Relaxed structures from a DFT study of the reaction Si-C + H2 → Si-H + H-C of one molecule with one Si-C bond in hydrogenated amorphous silicon carbonitride (SiCN:H) with 39% H (modelled as Si36N22C28H54)

They can include metastable forms, forms that only their symmetry keeps from distorting, and reference structures, such as a clean host or a free molecule. Many lattices were held, and may come from another functional. Learned potentials proposed many of the starting structures, and made any amorphous part.

A cell of the film with the gas or its products, at a minimum along the reaction's path (28 C, 56 H, 22 N and 36 Si atoms), relaxed in r2SCAN+rVV10:
142
Lattice="11.2505 -0.0813 -0.3651 -0.0861 11.3931 0.3412 -0.3669 0.3356 11.7494" pbc="T T T"
Si 7.101 0.361 -0.096
Si 11.005 8.072 0.132
H 3.553 0.828 0.176
H 9.115 2.785 0.198
C 9.386 3.85 0.202
Si 4.01 6.328 0.193
Si 2.54 8.72 0.236
H 6.115 1.406 0.293
H 0.099 5.891 0.327
Si 5.441 9.005 0.31
H 9.238 9.555 0.521
N 9.489 8.595 0.728
N 1.023 9.387 0.719
N 2.634 7.12 0.858
Si 8.157 7.463 0.964
N 0.003 6.511 1.132
N 3.92 9.46 1.082
H 9.423 4.182 1.24
H 5.988 5.162 1.195
C 5.117 5.697 1.587
C 6.607 8.339 1.592
H 8.908 11.075 1.7
C 7.83 11.235 1.83
Si 1.457 6.74 2.031
H 4.516 4.968 2.147
H 7.836 0.709 2.159
H 9.573 6.141 2.204
N 8.633 6.513 2.362
Si 1.053 9.74 2.405
Si 5.644 7.107 2.696
Si 7.11 9.755 2.748
H -0.018 10.719 2.684
N 0.869 8.131 2.915
H 9.267 9.08 2.863
Si 3.95 9.412 2.86
H 10.909 4.489 3.125
N 2.201 5.736 3.192
H 4.161 2.871 3.343
N 2.474 10.187 3.33
H 5.349 11.395 3.332
N 4.171 7.739 3.417
H 1.418 1.282 3.514
C 5.463 10.315 3.509
H 9.742 0.904 3.557
H 1.829 4.858 3.55
H 9.264 4.141 3.667
C 8.552 9.066 3.709
C 10.322 4.107 3.963
Si 8.307 7.209 3.964
H 10.574 3.052 4.101
N 6.637 6.892 4.095
Si 3.199 6.617 4.339
H 5.224 1.891 4.383
C 4.398 2.615 4.385
C 9.37 0.485 4.497
C 1.618 0.921 4.528
H 6.156 4.672 4.468
H 0.129 6.614 4.518
H 8.3 0.72 4.58
Si 0.713 7.95 4.583
H 5.456 10.176 4.6
H 10.161 7.338 4.856
Si 9.53 10.021 4.939
Si 1.771 10.525 4.913
H 6.175 6.91 4.997
H 0.739 1.162 5.142
C 0.099 9.638 5.241
H 9.867 1.005 5.325
Si 2.908 1.991 5.289
Si 5.032 4.167 5.268
N 2.211 7.599 5.339
N 1.915 3.38 5.419
C 9.44 6.725 5.402
Si 10.431 5.104 5.542
N 3.769 5.399 5.451
H 0.951 3.114 5.592
Si 2.351 4.715 6.37
H 8.501 3.984 6.497
H 7.879 9.276 6.55
N 0.79 5.399 6.602
C 2.386 10.046 6.612
H 4.97 10.8 6.65
C 8.967 9.433 6.651
H 6.427 2.881 6.766
N 3.477 1.413 6.863
C 9.505 4.232 6.869
Si 9.744 7.744 6.942
C 5.627 3.617 6.967
H 6.96 5.917 7.03
Si 2.169 8.134 6.955
Si 0.58 9.925 7.093
H 9.992 3.292 7.169
H 0.731 6.104 7.344
Si 3.69 11.064 7.381
H 8.916 0.543 7.578
H 4.31 7.535 7.552
C 0.402 8.167 7.745
Si 4.22 2.723 7.81
H 6.524 8.389 7.937
C 3.051 4.214 8.026
Si 6.428 4.955 8.044
C 3.381 7.482 8.143
Si 9.307 10.535 8.111
N 9.015 6.955 8.308
Si 9.309 5.214 8.443
H 6.469 11.178 8.414
H 2.158 3.898 8.591
C -0.078 10.642 8.684
N 6.119 8.595 8.851
H 6.055 1.831 8.996
Si 3.654 5.742 8.963
N 3.87 10.497 9.01
N 5.392 5.848 9.115
H 0.29 11.593 9.083
H 7.988 3.362 9.212
C 7.819 4.449 9.206
C 4.998 1.907 9.281
H 10.551 5.029 9.26
Si 3.552 8.794 9.488
Si 0.458 8.935 9.472
Si 6.656 10.152 9.472
C 8.458 9.782 9.592
Si 8.881 7.921 9.765
Si 4.362 0.268 9.908
Si 5.978 7.268 9.973
H 4.965 2.597 10.135
N 10.568 8.149 10.198
N 2.006 8.972 10.261
H 2.512 1.748 10.394
H 8.977 10.292 10.412
H 7.732 1.344 10.749
H 1.912 5.44 10.719
C 3.011 5.436 10.693
C 2.891 0.857 10.916
H 3.333 4.404 10.899
C 7.641 6.978 10.943
C 4.557 7.985 10.915
Si 7.69 5.058 10.963
C 5.753 10.754 11.039
H 1.97 11.555 11.346
H 10.019 4.264 11.517
H 6.413 4.582 11.553

A cell of the film after the reaction (28 C, 56 H, 22 N and 36 Si atoms), relaxed in r2SCAN+rVV10:
142
Lattice="11.2505 -0.0813 -0.3651 -0.0861 11.3931 0.3412 -0.3669 0.3356 11.7494" pbc="T T T"
H 10.369 3.931 -0.17
Si 7.107 0.353 -0.107
Si 11.003 8.069 0.111
H 3.566 0.833 0.174
H 9.089 2.773 0.19
C 9.354 3.838 0.224
Si 4.004 6.327 0.215
Si 2.545 8.709 0.244
H 6.123 1.403 0.277
H 0.126 5.897 0.296
Si 5.446 9.001 0.307
H 9.242 9.567 0.487
N 9.486 8.604 0.689
N 1.026 9.364 0.734
N 2.63 7.119 0.891
Si 8.165 7.466 0.931
N -0.001 6.507 1.106
N 3.929 9.451 1.085
H 5.977 5.143 1.217
H 9.348 4.152 1.268
C 5.117 5.696 1.609
C 6.618 8.331 1.579
H 8.914 11.088 1.692
C 7.833 11.231 1.822
Si 1.424 6.739 2.048
H 9.623 6.151 2.104
H 7.826 0.703 2.152
H 4.505 4.98 2.176
N 8.683 6.506 2.304
Si 1.038 9.705 2.419
Si 5.668 7.108 2.711
Si 7.137 9.736 2.738
H -0.012 10.709 2.687
H 9.335 9.141 2.815
Si 3.962 9.391 2.863
N 0.789 8.102 2.95
H 10.889 4.565 3.146
N 2.154 5.733 3.211
H 4.173 2.925 3.346
N 2.471 10.136 3.325
H 5.378 11.371 3.347
H 1.572 1.276 3.418
N 4.181 7.723 3.441
C 5.486 10.288 3.514
H 9.677 0.929 3.561
H 1.808 4.842 3.563
H 9.276 4.081 3.672
C 8.628 9.074 3.662
Si 8.422 7.213 3.903
H 10.659 3.048 4.022
C 10.335 4.089 3.961
N 6.723 6.95 4.065
Si 3.154 6.631 4.343
H 5.254 1.956 4.377
C 4.42 2.67 4.385
H 10.941 6.846 4.415
C 9.322 0.505 4.505
C 1.691 0.946 4.455
H 6.141 4.764 4.507
H 8.252 0.731 4.604
Si 0.605 8.027 4.635
H 5.48 10.139 4.604
Si 9.533 10.048 4.928
Si 1.795 10.547 4.899
H 0.767 1.205 4.987
H 6.293 6.895 4.981
H 9.83 1.029 5.324
Si 2.937 2.012 5.279
Si 5.02 4.219 5.286
N 2.124 7.592 5.323
C 0.106 9.739 5.253
N 1.915 3.375 5.439
N 3.735 5.426 5.467
C 9.237 6.527 5.488
H 0.96 3.085 5.622
Si 10.416 5.032 5.572
H 8.337 6.122 5.989
Si 2.335 4.722 6.38
H 7.894 9.23 6.523
N 0.778 5.418 6.574
C 8.982 9.396 6.617
C 2.411 10.051 6.595
H 8.635 3.73 6.652
H 4.995 10.805 6.655
H 6.414 2.906 6.755
N 3.495 1.417 6.851
Si 9.79 7.712 6.891
Si 2.173 8.143 6.936
C 5.616 3.639 6.974
C 9.619 4.112 6.96
H 6.91 5.95 7.07
Si 0.6 9.955 7.085
H 10.216 3.255 7.304
H 0.721 6.162 7.278
Si 3.708 11.067 7.374
H 8.913 0.51 7.531
H 4.312 7.522 7.554
C 0.416 8.183 7.717
Si 4.215 2.729 7.811
H 6.493 8.38 7.928
C 3.036 4.215 8.036
Si 6.415 4.956 8.069
C 3.377 7.48 8.134
Si 9.31 10.506 8.078
N 9.064 6.926 8.283
H 6.468 11.172 8.407
Si 9.347 5.185 8.477
H 2.145 3.894 8.602
C -0.074 10.641 8.679
N 6.101 8.587 8.847
H 6.053 1.83 8.988
Si 3.636 5.743 8.975
N 3.865 10.497 9.006
N 5.374 5.838 9.138
H 0.266 11.595 9.097
H 7.972 3.358 9.215
C 7.82 4.447 9.206
C 4.997 1.906 9.277
H 10.546 5.03 9.361
Si 3.552 8.792 9.485
Si 0.463 8.936 9.458
Si 6.657 10.141 9.459
C 8.458 9.76 9.558
Si 8.894 7.902 9.732
Si 4.365 0.263 9.905
Si 5.97 7.263 9.976
H 4.968 2.593 10.134
N 10.575 8.147 10.179
N 2.007 8.964 10.265
H 2.508 1.732 10.392
H 8.984 10.267 10.375
H 7.741 1.332 10.738
H 1.896 5.446 10.742
C 2.994 5.442 10.709
C 2.898 0.849 10.92
H 3.316 4.409 10.909
C 7.645 6.974 10.919
C 4.551 7.979 10.92
Si 7.682 5.056 10.963
C 5.759 10.747 11.03
H 1.983 11.542 11.365
H 6.395 4.593 11.542
